Relaxed crystal structures

Ag5SbPON (P1), relaxed in r2SCAN+rVV10:
{"group": "P1", "cell": {"a": 4.26, "b": 4.817, "c": 66.613, "alpha": 87.31, "beta": 93.55, "gamma": 116.33}, "sites": [["P", "1a", 0, 0, 0], ["O", "1a", 0.2112, 0.879, 0.0157], ["N", "1a", 0.6131, 0.7142, 0.9968], ["N", "1a", 0.9971, 0.3027, 0.0075], ["O", "1a", 0.1854, 0.0588, 0.9797], ["P", "1a", 0.3319, 0.6056, 0.0147], ["P", "1a", 0.3643, 0.5873, 0.0571], ["O", "1a", 0.564, 0.4624, 0.0734], ["O", "1a", 0.9745, 0.3143, 0.0571], ["N", "1a", 0.3671, 0.8881, 0.0653], ["N", "1a", 0.5096, 0.5952, 0.036], ["P", "1a", 0.6808, 0.1902, 0.0734], ["P", "1a", 0.7119, 0.1716, 0.1157], ["O", "1a", 0.9115, 0.0468, 0.132], ["O", "1a", 0.322, 0.8986, 0.1158], ["N", "1a", 0.7143, 0.4724, 0.1239], ["N", "1a", 0.8574, 0.1808, 0.0946], ["P", "1a", 1.028, 0.7744, 0.132], ["P", "1a", 1.0455, 0.7493, 0.1741], ["O", "1a", 0.2371, 0.6204, 0.191], ["O", "1a", 0.6523, 0.4846, 0.1734], ["N", "1a", 1.0495, 0.0506, 0.1825], ["N", "1a", 0.2036, 0.765, 0.1533], ["P", "1a", 0.3707, 0.3515, 0.191], ["Sb", "1a", 0.9064, -0.0383, 0.2475], ["Ag", "1a", 0.6083, 0.3044, 0.2237], ["Ag", "1a", 0.3072, 0.7116, 0.2767], ["Ag", "1a", 0.604, 0.3389, 0.264], ["Ag", "1a", 0.7164, 0.4736, 0.3054], ["Ag", "1a", 0.0093, 0.0905, 0.291], ["Ag", "1a", 0.8306, 0.6226, 0.3467], ["Ag", "1a", 0.4188, 0.854, 0.3188], ["Ag", "1a", 0.1242, 0.2367, 0.3325], ["Ag", "1a", 0.9464, 0.7705, 0.3881], ["Ag", "1a", 0.5356, 0.0044, 0.3604], ["Ag", "1a", 0.2404, 0.3873, 0.374], ["Ag", "1a", 0.0608, 0.9177, 0.4296], ["Ag", "1a", 0.6509, 0.1528, 0.4018], ["Ag", "1a", 0.3557, 0.5347, 0.4156], ["Ag", "1a", 0.1748, 0.063, 0.4711], ["Ag", "1a", 0.7651, 0.2991, 0.4434], ["Ag", "1a", 0.4698, 0.6808, 0.4572], ["Ag", "1a", 0.2914, 0.2108, 0.5126], ["Ag", "1a", 0.8805, 0.4457, 0.4849], ["Ag", "1a", 0.5858, -0.1718, 0.4987], ["Ag", "1a", 0.4081, 0.3583, 0.554], ["Ag", "1a", -0.0032, 0.593, 0.5264], ["Ag", "1a", 0.7025, -0.0245, 0.5401], ["Ag", "1a", 0.5234, 0.5044, 0.5955], ["Ag", "1a", 0.1133, -0.2594, 0.5679], ["Ag", "1a", 0.8183, 0.1223, 0.5817], ["Ag", "1a", 0.2285, 0.8866, 0.6094], ["Ag", "1a", -0.0669, 0.2687, 0.6232], ["Ag", "1a", 0.6378, 0.6511, 0.6371], ["Ag", "1a", 0.3425, 1.0335, 0.6509], ["Ag", "1a", 0.0473, 0.4157, 0.6646], ["Ag", "1a", -0.2476, 0.7986, 0.6786], ["Ag", "1a", 0.458, 0.1823, 0.6924], ["Ag", "1a", 0.1628, 0.5648, 0.7061], ["Ag", "1a", -0.132, 0.9474, 0.7201], ["Ag", "1a", 0.5717, 0.3277, 0.734], ["Ag", "1a", 0.2753, 0.708, 0.7477], ["Ag", "1a", -0.0197, 0.091, 0.7615], ["Ag", "1a", 0.6895, 0.482, 0.7756], ["Ag", "1a", 0.3951, 0.8652, 0.7899], ["Sb", "1a", 0.0894, 0.2233, 0.8051], ["Sb", "1a", -0.1275, 0.7318, 0.836], ["Sb", "1a", 0.5265, 0.9899, 0.8603], ["Sb", "1a", 0.2944, 0.4736, 0.8885], ["Sb", "1a", -0.0543, 0.7234, 0.9131], ["Sb", "1a", 0.7157, 0.2097, 0.9414], ["Sb", "1a", 0.3929, 0.4978, 0.9653]]}

Ag5SbPON (P-1), relaxed in r2SCAN+rVV10:
{"group": "P-1", "cell": {"a": 4.955, "b": 5.073, "c": 28.069, "alpha": 85.27, "beta": 88.16, "gamma": 60.82}, "sites": [["Ag", "2i", -0.0045, 0.1889, 0.4585], ["Ag", "2i", -0.0199, 0.288, 0.2838], ["Ag", "2i", -0.0122, 0.993, 0.1962], ["Ag", "2i", 0.3555, 0.0536, 0.7159], ["Ag", "2i", 0.3374, 0.4342, 0.6254], ["Ag", "2i", 0.3445, 0.1412, 0.5415], ["Ag", "2i", 0.3292, 0.5152, 0.4592], ["Ag", "2i", 0.3283, 0.2383, 0.3701], ["Ag", "2i", 0.3232, 0.6087, 0.2839], ["Ag", "2i", 0.3218, 0.3233, 0.1993], ["Sb", "2i", -0.0015, 0.9026, 0.3682], ["Sb", "2i", 0.3459, 0.336, 0.8048], ["P", "2i", 0.166, 0.6551, 0.0549], ["P", "2i", 0.1525, 0.7089, 0.9451], ["O", "2i", 0.0229, 0.5089, 0.9234], ["O", "2i", 0.5055, 0.433, 0.0767], ["N", "2i", 0.0393, 0.9616, 0.0788], ["N", "2i", 0.1738, 0.6532, 0]]}
